Relaxed surfaces of ZrRhNi2 (Cmcm)

Miller indices refer to the conventional cell with roughly a = 5.4 Å, b = 9.3 Å, c = 4.4 Å. A slab's termination, or an adsorbate's site, needn't be the most stable one. Unless it was free, the lattice is the bulk crystal's, which may come from another functional.

A (001) slab (12 Ni, 6 Rh and 6 Zr atoms, net moment 5.5 μB), relaxed in r2SCAN:
24
Lattice="5.3773 0 0 2.6887 4.7049 0 0 0 25.8632" pbc="T T F"
Rh 5.377 1.639 7.511
Zr 2.689 1.615 7.568
Ni 4.051 3.996 7.564
Ni 6.704 3.996 7.564
Ni 1.274 0.738 9.648
Ni 4.103 0.738 9.648
Rh 2.689 3.222 9.656
Zr 5.377 3.154 9.703
Zr 2.689 1.555 11.835
Rh 5.377 1.497 11.85
Ni 3.958 3.987 11.85
Ni 6.797 3.987 11.85
Ni 1.269 0.717 14.013
Ni 4.108 0.717 14.013
Zr 5.377 3.149 14.028
Rh 2.689 3.208 14.013
Rh 5.377 1.483 16.207
Zr 2.689 1.551 16.16
Ni 3.963 3.967 16.215
Ni 6.792 3.967 16.215
Ni 1.362 0.709 18.299
Ni 4.015 0.709 18.299
Zr 5.377 3.09 18.295
Rh 2.689 3.065 18.352

A (110) slab (12 Ni, 6 Rh and 6 Zr atoms, net moment 4.9 μB), relaxed in r2SCAN:
24
Lattice="4.3453 0 0 0 5.4189 0 0 0 27.4613" pbc="T T F"
Zr 3.259 5.382 7.606
Ni 3.259 2.662 7.73
Ni 1.086 1.419 8.309
Rh 1.086 3.943 8.28
Rh 3.259 1.333 9.824
Ni 3.259 3.931 9.829
Ni 1.086 2.664 10.543
Zr 1.086 5.329 10.593
Zr 3.259 2.656 12.203
Ni 3.259 5.325 12.273
Rh 1.086 1.212 12.976
Ni 1.086 4.089 12.981
Ni 3.259 1.164 14.48
Rh 3.259 4.041 14.486
Ni 1.086 5.347 15.188
Zr 1.086 2.598 15.258
Ni 3.259 2.589 16.918
Zr 3.259 5.343 16.869
Ni 1.086 1.322 17.632
Rh 1.086 3.92 17.638
Rh 3.259 1.31 19.181
Ni 3.259 3.834 19.153
Ni 1.086 2.592 19.732
Zr 1.086 5.29 19.855

A (010) slab (12 Ni, 6 Rh and 6 Zr atoms, net moment 4.3 μB), relaxed in r2SCAN:
24
Lattice="4.3453 0 0 0 5.3773 0 0 0 27.6779" pbc="T T F"
Ni 1.086 1.246 7.66
Ni 1.086 4.132 7.66
Rh 3.259 0 8.229
Zr 3.259 2.689 8.37
Zr 1.086 0 9.964
Rh 1.086 2.689 9.98
Ni 3.259 1.425 10.771
Ni 3.259 3.953 10.771
Ni 1.086 1.423 12.207
Ni 1.086 3.954 12.207
Zr 3.259 0 13.044
Rh 3.259 2.689 12.985
Zr 1.086 2.689 14.633
Rh 1.086 0 14.693
Ni 3.259 1.266 15.471
Ni 3.259 4.112 15.471
Ni 1.086 1.264 16.907
Ni 1.086 4.113 16.907
Rh 3.259 0 17.698
Zr 3.259 2.689 17.714
Zr 1.086 0 19.308
Rh 1.086 2.689 19.449
Ni 3.259 1.443 20.018
Ni 3.259 3.934 20.018

A (100) slab (16 Ni, 8 Rh and 8 Zr atoms, net moment 6.1 μB), relaxed in r2SCAN:
32
Lattice="4.3453 0 0 0 9.4097 0 0 0 25.6057" pbc="T T F"
Ni 3.259 0.652 7.71
Ni 1.086 8.758 7.71
Rh 1.086 1.562 8.759
Rh 3.259 7.848 8.759
Zr 3.259 3.13 8.853
Zr 1.086 6.279 8.853
Ni 3.259 0.736 10.083
Ni 1.086 8.674 10.083
Ni 1.086 4.002 10.153
Ni 3.259 5.408 10.153
Rh 3.259 3.218 11.444
Rh 1.086 6.192 11.444
Zr 1.086 1.596 11.455
Zr 3.259 7.814 11.455
Ni 3.259 0.702 12.842
Ni 1.086 4.003 12.763
Ni 3.259 5.406 12.763
Ni 1.086 8.708 12.842
Rh 1.086 1.487 14.162
Zr 3.259 3.109 14.151
Zr 1.086 6.301 14.151
Rh 3.259 7.923 14.162
Ni 3.259 0.703 15.452
Ni 1.086 3.969 15.522
Ni 3.259 5.441 15.522
Ni 1.086 8.707 15.452
Zr 1.086 1.575 16.752
Rh 3.259 3.143 16.846
Rh 1.086 6.267 16.846
Zr 3.259 7.835 16.752
Ni 1.086 4.053 17.896
Ni 3.259 5.357 17.896

A (221) slab (20 Ni, 10 Rh and 10 Zr atoms, net moment 5.6 μB), relaxed in r2SCAN:
40
Lattice="5.4189 0 0 2.668 9.8653 0 0 0 23.7398" pbc="T T F"
Zr 2.78 0.297 7.677
Ni 5.423 0.365 7.729
Rh 4.054 5.13 7.655
Ni 6.669 5.169 7.705
Rh 1.383 2.548 7.874
Ni 4.209 2.542 7.935
Zr 2.694 7.459 7.938
Ni 5.437 7.314 8.077
Ni 5.415 4.114 9.578
Rh 4.13 8.943 9.594
Ni 6.7 8.956 9.592
Zr 2.749 4.023 9.688
Ni 2.758 1.338 10.047
Zr 5.462 1.453 10.003
Ni 4.167 6.324 9.952
Rh 6.757 6.336 9.969
Ni 5.412 7.908 11.579
Zr 2.744 7.881 11.681
Rh 1.461 2.938 11.763
Ni 4.008 2.941 11.752
Ni 1.494 0.296 11.988
Rh 4.041 0.299 11.976
Zr 5.426 5.221 12.058
Ni 2.758 5.194 12.161
Zr 5.459 1.784 13.737
Ni 2.744 1.899 13.693
Ni 4.003 6.779 13.788
Rh 6.832 6.766 13.77
Ni 1.47 4.146 14.147
Rh 4.04 4.159 14.146
Zr 5.421 9.079 14.052
Ni 2.755 8.988 14.162
Ni 2.733 5.788 15.663
Ni 1.293 0.694 15.805
Zr 5.476 5.644 15.802
Rh 4.118 0.689 15.866
Ni 5.497 2.871 16.011
Ni 6.919 7.933 16.035
Zr 2.722 2.939 16.063
Rh 4.116 7.972 16.085

A (041) slab (20 Ni, 10 Rh and 10 Zr atoms, net moment 7.2 μB), relaxed in r2SCAN:
40
Lattice="5.3773 0 0 2.6887 9.8824 0 0 0 23.746" pbc="T T F"
Rh 2.689 7.681 7.613
Zr 5.377 7.766 7.643
Ni 1.377 2.842 7.697
Ni 4.001 2.842 7.697
Zr 5.377 0.473 7.899
Ni 3.981 5.395 7.906
Ni 6.773 5.395 7.906
Rh 2.689 0.61 7.951
Rh 2.689 3.908 9.589
Ni 4.092 8.953 9.649
Ni 6.663 8.953 9.649
Zr 5.377 3.964 9.687
Ni 1.396 1.633 9.901
Ni 3.981 1.633 9.901
Zr 2.689 6.61 10.01
Rh 5.377 6.684 10.044
Rh 2.689 0.102 11.614
Zr 5.377 0.12 11.674
Ni 4.1 5.079 11.762
Ni 6.655 5.079 11.762
Ni 4.1 7.702 11.983
Ni 6.655 7.702 11.983
Zr 2.689 2.779 12.072
Rh 5.377 2.796 12.132
Rh 5.377 6.097 13.702
Zr 2.689 6.171 13.736
Ni 1.293 1.266 13.845
Ni 4.085 1.266 13.845
Ni 1.286 3.828 14.097
Ni 4.092 3.828 14.097
Zr 5.377 8.817 14.059
Rh 2.689 8.873 14.157
Rh 5.377 2.289 15.795
Zr 2.689 2.425 15.846
Ni 3.981 7.386 15.84
Ni 6.773 7.386 15.84
Ni 1.312 0.056 16.049
Ni 4.065 0.056 16.049
Zr 5.377 5.015 16.103
Rh 2.689 5.1 16.133
